Relaxed structures from a DFT study of these cases:
- the reaction La* + Cl* + Hhfac(g) → La(hfac)* + HCl(g) at a top La atom (originally bonded to 8 Cl) on LaCl3(10-10)
- the reaction La(hfac)* + 2 Cl* → La vacancy + LaCl2(hfac)(g) at a top La atom (originally bonded to 8 Cl) on LaCl3(10-10)
- the reaction La* + 3 Cl* → La vacancy + LaCl3(g) at a top La atom (originally bonded to 8 Cl) on LaCl3(10-10)
- the reaction La* + 3 Cl* + Hhfac(g) → La vacancy + LaCl2(hfac)(g) + HCl(g) at a top La atom (originally bonded to 8 Cl) on LaCl3(10-10)
- the etch reaction LaCl3(s) + Hhfac(g) → LaCl2(hfac)(g) + HCl(g) of bulk LaCl3 (P63/m)
- a top La atom (originally bonded to 8 Cl) carrying 1 hfac (the surface has 1 Cl fewer) on LaCl3(10-10)

They can include metastable forms and reference structures, such as a clean host or a free molecule. Learned potentials proposed many of the starting structures, and made any amorphous part.

A slab (C5Cl71F6HLa24O2), relaxed in r2SCAN+rVV10 with the first 24 atoms held:
109
Lattice="14.9225 0 0 7.4612 13.1115 0 0 0 32.5" pbc="T T F"
Cl 4.605 1.092 6.001
Cl 12.065 1.092 6
Cl 4.604 5.463 6
Cl 12.065 5.463 6
Cl 12.065 9.834 6
Cl 19.526 9.833 6.001
Cl 1.692 1.092 7.381
Cl 9.152 1.092 7.381
Cl 9.153 5.463 7.381
Cl 16.614 5.463 7.381
Cl 9.153 9.833 7.381
Cl 16.614 9.833 7.381
La 3.735 3.277 7.649
La 11.196 3.277 7.649
La 11.196 7.648 7.649
La 18.657 7.647 7.649
La 11.196 12.018 7.649
La 18.657 12.018 7.649
Cl 6.613 3.278 7.957
Cl 14.074 3.277 7.956
Cl 6.613 7.648 7.957
Cl 14.074 7.648 7.956
Cl 14.074 12.018 7.957
Cl 21.535 12.018 7.956
Cl 4.502 1.096 9.485
Cl 11.955 1.092 9.479
Cl 4.502 5.459 9.485
Cl 11.955 5.462 9.479
Cl 11.957 9.84 9.487
Cl 19.418 9.826 9.487
La 7.436 1.1 9.778
La 14.884 1.097 9.768
La 7.436 5.455 9.778
La 14.884 5.458 9.768
La 7.426 9.83 9.764
La 14.887 9.836 9.764
Cl 1.931 3.278 9.969
Cl 9.404 3.278 9.972
Cl 9.399 7.643 9.973
Cl 16.852 7.641 9.969
Cl 9.391 12.025 9.969
Cl 16.86 12.024 9.973
Cl 6.307 3.278 11.399
Cl 13.72 3.278 11.384
Cl 6.302 7.624 11.386
Cl 13.728 7.647 11.368
Cl 13.763 12.043 11.386
Cl 21.189 12.02 11.368
Cl 8.623 9.844 12.448
Cl 16.084 9.822 12.448
Cl 1.133 1.116 12.469
Cl 8.662 1.118 12.51
Cl 8.662 5.437 12.51
Cl 16.055 5.439 12.469
Cl 20.438 9.796 13.839
Cl 12.977 9.87 13.838
Cl 5.542 1.113 13.901
Cl 12.945 1.079 13.88
Cl 5.542 5.443 13.901
Cl 12.944 5.477 13.882
La 7.505 3.278 14.136
La 14.879 3.278 14.116
La 7.499 7.649 14.088
La 14.923 7.644 14.052
La 7.462 12.023 14.051
La 14.96 12.018 14.088
Cl 17.864 7.587 14.323
Cl 10.415 7.714 14.331
Cl 17.876 11.953 14.33
Cl 10.403 12.079 14.322
Cl 2.923 3.278 14.363
Cl 10.378 3.278 14.652
Cl 15.742 9.79 15.847
Cl 8.281 9.878 15.848
Cl 0.795 1.093 15.896
Cl 15.717 5.462 15.897
Cl 8.319 1.06 15.973
Cl 8.319 5.496 15.974
La 3.693 1.114 16.191
La 3.693 5.442 16.192
La 18.629 9.744 16.154
La 11.167 9.923 16.152
La 11.206 0.915 16.251
La 11.207 5.64 16.254
Cl 5.754 3.278 16.505
Cl 13.134 3.277 16.514
Cl 5.756 7.627 16.47
Cl 13.215 7.736 16.462
Cl 20.676 11.931 16.462
Cl 13.217 12.04 16.469
Cl 17.742 7.588 17.834
Cl 10.23 7.89 17.803
Cl 17.69 11.777 17.801
Cl 10.281 12.079 17.833
Cl 2.814 3.278 17.852
O 11.035 1.841 18.401
O 11.032 4.706 18.4
F 12.703 0.015 19.512
C 11.517 2.047 19.543
C 11.517 4.5 19.542
F 12.695 6.537 19.505
C 11.731 3.274 20.163
C 11.933 0.774 20.306
C 11.933 5.774 20.304
F 10.85 0.068 20.643
F 10.849 6.474 20.651
H 12.162 3.275 21.151
F 12.622 1.035 21.421
F 12.632 5.514 21.413

A slab (C5Cl71F6HLa24O2), relaxed in r2SCAN+rVV10 with the first 24 atoms held:
109
Lattice="14.9225 0 0 7.4612 13.1115 0 0 0 32.5" pbc="T T F"
Cl 4.605 1.092 6.001
Cl 12.065 1.092 6
Cl 4.604 5.463 6
Cl 12.065 5.463 6
Cl 12.065 9.834 6
Cl 19.526 9.833 6.001
Cl 1.692 1.092 7.381
Cl 9.152 1.092 7.381
Cl 9.153 5.463 7.381
Cl 16.614 5.463 7.381
Cl 9.153 9.833 7.381
Cl 16.614 9.833 7.381
La 3.735 3.277 7.649
La 11.196 3.277 7.649
La 11.196 7.648 7.649
La 18.657 7.647 7.649
La 11.196 12.018 7.649
La 18.657 12.018 7.649
Cl 6.613 3.278 7.957
Cl 14.074 3.277 7.956
Cl 6.613 7.648 7.957
Cl 14.074 7.648 7.956
Cl 14.074 12.018 7.957
Cl 21.535 12.018 7.956
Cl 4.502 1.094 9.485
Cl 11.956 1.093 9.479
Cl 4.501 5.456 9.483
Cl 11.956 5.464 9.481
Cl 11.957 9.84 9.487
Cl 19.419 9.828 9.488
La 7.436 1.098 9.778
La 14.883 1.099 9.773
La 7.436 5.451 9.774
La 14.883 5.457 9.766
La 7.424 9.832 9.763
La 14.89 9.839 9.763
Cl 1.93 3.276 9.971
Cl 9.406 3.278 9.971
Cl 9.397 7.643 9.972
Cl 16.853 7.64 9.969
Cl 9.388 12.027 9.973
Cl 16.863 12.023 9.97
Cl 6.311 3.273 11.4
Cl 13.72 3.277 11.39
Cl 6.295 7.616 11.372
Cl 13.735 7.652 11.366
Cl 13.768 12.041 11.387
Cl 21.183 12.03 11.378
Cl 8.623 9.84 12.444
Cl 16.097 9.828 12.449
Cl 1.118 1.123 12.485
Cl 8.67 1.112 12.497
Cl 8.653 5.437 12.507
Cl 16.057 5.436 12.468
Cl 12.937 5.49 13.847
Cl 20.434 9.769 13.803
Cl 12.982 9.872 13.837
Cl 5.536 1.11 13.902
Cl 5.545 5.427 13.902
Cl 12.952 1.115 13.95
La 14.943 7.652 14.043
La 7.517 3.255 14.139
La 14.879 3.292 14.129
La 7.479 7.643 14.067
La 7.447 12.013 14.061
La 14.98 12.029 14.094
Cl 17.871 7.587 14.321
Cl 10.426 7.692 14.308
Cl 10.388 12.092 14.325
Cl 2.918 3.276 14.368
Cl 17.885 11.959 14.368
Cl 10.39 3.295 14.603
Cl 8.314 9.837 15.83
Cl 8.319 1.043 15.94
Cl 0.764 1.117 15.927
Cl 15.732 5.473 15.887
Cl 15.737 9.789 15.861
Cl 8.32 5.499 15.981
La 11.186 9.938 16.134
La 3.68 1.122 16.199
La 3.704 5.443 16.195
La 11.176 5.643 16.152
La 18.631 9.752 16.152
La 11.262 0.931 16.364
Cl 13.214 7.694 16.438
Cl 20.701 11.81 16.414
Cl 5.758 3.274 16.512
Cl 5.761 7.627 16.461
Cl 13.212 12.044 16.473
Cl 13.073 3.485 16.597
Cl 17.752 7.583 17.838
Cl 10.305 7.878 17.8
Cl 10.269 12.068 17.824
O 10.362 2.526 17.922
Cl 2.815 3.286 17.858
Cl 17.728 11.777 17.875
O 12.543 0.894 18.403
F 10.296 5.143 18.742
C 10.617 2.871 19.11
F 8.525 3.987 19.262
C 12.505 1.423 19.53
C 9.816 4.099 19.529
F 14.819 1.43 19.948
C 11.574 2.372 19.977
C 13.659 1.005 20.459
F 21.167 12.786 20.564
F 9.974 4.474 20.788
H 11.656 2.777 20.972
F 13.533 1.516 21.692

A slab (C5Cl71F6HLa24O2), relaxed in r2SCAN+rVV10 with the first 24 atoms held:
109
Lattice="14.9225 0 0 7.4612 13.1115 0 0 0 32.5" pbc="T T F"
Cl 4.605 1.092 6.001
Cl 12.065 1.092 6
Cl 4.604 5.463 6
Cl 12.065 5.463 6
Cl 12.065 9.834 6
Cl 19.526 9.833 6.001
Cl 1.692 1.092 7.381
Cl 9.152 1.092 7.381
Cl 9.153 5.463 7.381
Cl 16.614 5.463 7.381
Cl 9.153 9.833 7.381
Cl 16.614 9.833 7.381
La 3.735 3.277 7.649
La 11.196 3.277 7.649
La 11.196 7.648 7.649
La 18.657 7.647 7.649
La 11.196 12.018 7.649
La 18.657 12.018 7.649
Cl 6.613 3.278 7.957
Cl 14.074 3.277 7.956
Cl 6.613 7.648 7.957
Cl 14.074 7.648 7.956
Cl 14.074 12.018 7.957
Cl 21.535 12.018 7.956
Cl 4.502 1.091 9.484
Cl 11.957 1.093 9.481
Cl 4.496 5.456 9.486
Cl 11.958 5.466 9.485
Cl 11.962 9.836 9.485
Cl 19.416 9.833 9.48
La 7.435 1.089 9.777
La 14.886 1.089 9.77
La 7.427 5.46 9.766
La 14.889 5.463 9.764
La 7.422 9.837 9.767
La 14.894 9.839 9.773
Cl 1.932 3.272 9.971
Cl 9.399 3.273 9.974
Cl 9.392 7.652 9.97
Cl 16.859 7.651 9.971
Cl 9.393 12.019 9.97
Cl 16.863 12.021 9.972
Cl 6.302 3.257 11.391
Cl 13.737 3.278 11.377
Cl 6.269 7.647 11.367
Cl 13.754 7.661 11.378
Cl 13.761 12.024 11.393
Cl 21.185 12.019 11.382
Cl 1.135 1.074 12.475
Cl 8.658 1.071 12.509
Cl 8.618 5.47 12.456
Cl 16.094 5.457 12.456
Cl 8.601 9.852 12.466
Cl 16.11 9.851 12.489
Cl 5.543 1.084 13.903
Cl 12.957 1.103 13.881
Cl 5.514 5.432 13.852
Cl 12.98 5.486 13.851
Cl 12.98 9.848 13.878
Cl 20.401 9.818 13.873
La 7.505 3.275 14.099
La 14.939 3.281 14.069
La 14.944 7.645 14.075
La 7.459 7.658 14.057
La 7.423 12.004 14.109
La 14.954 12.015 14.117
Cl 2.944 3.229 14.34
Cl 10.419 3.339 14.338
Cl 10.4 7.692 14.33
Cl 17.872 7.613 14.368
Cl 10.382 12.025 14.362
Cl 17.836 12.012 14.598
Cl 0.787 1.081 15.906
Cl 15.764 5.448 15.871
Cl 8.275 5.504 15.86
Cl 8.271 9.837 15.892
Cl 15.73 9.781 15.916
Cl 8.344 1.095 15.986
La 3.688 1.072 16.197
La 11.251 1.248 16.234
La 3.73 5.396 16.169
La 11.16 5.542 16.169
La 11.16 9.852 16.187
La 18.612 9.716 16.263
Cl 5.765 3.254 16.477
Cl 13.226 3.369 16.477
Cl 5.764 7.612 16.457
Cl 13.209 7.663 16.468
Cl 13.204 12.024 16.476
Cl 20.575 11.95 16.505
Cl 2.83 3.236 17.837
Cl 10.23 3.477 17.807
Cl 10.28 7.704 17.838
Cl 17.816 7.457 17.877
Cl 10.285 12.017 17.853
O 17.734 11.054 18.055
O 11.494 0.536 18.438
F 14.93 11.217 19.049
C 17.258 11.392 19.172
F 16.013 9.357 19.271
C 11.157 0.275 19.616
C 15.995 10.635 19.633
C 17.718 12.401 20.016
F 12.01 2.384 20.302
C 11.848 1.126 20.698
F 13.062 0.599 20.931
F 15.818 10.693 20.959
H 17.345 12.43 21.028
F 11.17 1.128 21.853

A slab (C5Cl71F6HLa24O2), relaxed in r2SCAN+rVV10 with the first 24 atoms held:
109
Lattice="14.9225 0 0 7.4612 13.1115 0 0 0 32.5" pbc="T T F"
Cl 4.605 1.092 6.001
Cl 12.065 1.092 6
Cl 4.604 5.463 6
Cl 12.065 5.463 6
Cl 12.065 9.834 6
Cl 19.526 9.833 6.001
Cl 1.692 1.092 7.381
Cl 9.152 1.092 7.381
Cl 9.153 5.463 7.381
Cl 16.614 5.463 7.381
Cl 9.153 9.833 7.381
Cl 16.614 9.833 7.381
La 3.735 3.277 7.649
La 11.196 3.277 7.649
La 11.196 7.648 7.649
La 18.657 7.647 7.649
La 11.196 12.018 7.649
La 18.657 12.018 7.649
Cl 6.613 3.278 7.957
Cl 14.074 3.277 7.956
Cl 6.613 7.648 7.957
Cl 14.074 7.648 7.956
Cl 14.074 12.018 7.957
Cl 21.535 12.018 7.956
Cl 4.502 1.095 9.485
Cl 11.956 1.094 9.478
Cl 4.5 5.456 9.483
Cl 11.956 5.464 9.481
Cl 11.958 9.841 9.487
Cl 19.418 9.828 9.488
La 7.436 1.098 9.778
La 14.883 1.099 9.773
La 7.436 5.451 9.774
La 14.883 5.457 9.766
La 7.424 9.832 9.763
La 14.89 9.839 9.763
Cl 1.93 3.276 9.971
Cl 9.406 3.278 9.971
Cl 9.397 7.643 9.972
Cl 16.853 7.64 9.969
Cl 9.388 12.027 9.974
Cl 16.863 12.023 9.97
Cl 6.311 3.273 11.4
Cl 13.72 3.276 11.39
Cl 6.295 7.616 11.371
Cl 13.735 7.652 11.367
Cl 13.768 12.041 11.387
Cl 21.183 12.03 11.378
Cl 8.622 9.84 12.444
Cl 16.097 9.828 12.449
Cl 1.118 1.123 12.485
Cl 8.671 1.113 12.497
Cl 8.654 5.438 12.507
Cl 16.057 5.435 12.468
Cl 12.938 5.489 13.849
Cl 20.432 9.769 13.805
Cl 12.983 9.872 13.838
Cl 5.538 1.11 13.903
Cl 5.546 5.428 13.903
Cl 12.952 1.115 13.951
La 14.943 7.652 14.044
La 7.519 3.256 14.14
La 14.879 3.291 14.13
La 7.48 7.643 14.066
La 7.447 12.014 14.061
La 14.981 12.028 14.093
Cl 17.87 7.586 14.322
Cl 10.426 7.693 14.308
Cl 10.389 12.092 14.324
Cl 2.919 3.275 14.368
Cl 17.885 11.959 14.369
Cl 10.389 3.297 14.604
Cl 8.312 9.839 15.83
Cl 8.32 1.042 15.942
Cl 0.765 1.117 15.927
Cl 15.731 5.471 15.887
Cl 15.737 9.789 15.861
Cl 8.319 5.501 15.983
La 11.185 9.94 16.134
La 3.682 1.122 16.197
La 3.704 5.443 16.195
La 11.175 5.644 16.154
La 18.63 9.752 16.153
La 11.261 0.93 16.366
Cl 13.213 7.694 16.438
Cl 20.7 11.812 16.415
Cl 5.76 3.274 16.511
Cl 5.761 7.627 16.461
Cl 13.212 12.044 16.473
Cl 13.071 3.482 16.599
Cl 17.751 7.582 17.839
Cl 10.303 7.883 17.8
Cl 10.268 12.07 17.824
O 10.36 2.527 17.925
Cl 2.816 3.286 17.858
Cl 17.726 11.774 17.877
O 12.536 0.889 18.408
F 10.321 5.142 18.732
C 10.615 2.87 19.113
F 8.537 4.012 19.264
C 12.487 1.404 19.54
C 9.829 4.109 19.527
F 14.789 1.454 20.023
C 11.559 2.357 19.986
C 13.627 0.969 20.479
F 21.173 12.75 20.518
F 9.995 4.491 20.783
H 11.637 2.756 20.984
F 13.454 1.415 21.732

A molecule (C5Cl2F6HLaO2), relaxed in r2SCAN+rVV10:
17
C5Cl2F6HLaO2
La 2.389 -1.542 0.682
Cl 4.1 -2.152 -1.169
Cl 2.765 -2.274 3.14
O 1.51 0.657 0.476
C 0.403 1.165 0.153
C 0.392 2.702 0.196
F 0.682 3.121 1.433
F 1.32 3.184 -0.638
F -0.791 3.22 -0.153
C -0.757 0.489 -0.221
C -0.809 -0.903 -0.277
C -2.124 -1.585 -0.69
F -1.917 -2.353 -1.765
F -3.091 -0.709 -0.983
F -2.558 -2.367 0.306
O 0.122 -1.711 -0.016
H -1.637 1.057 -0.474
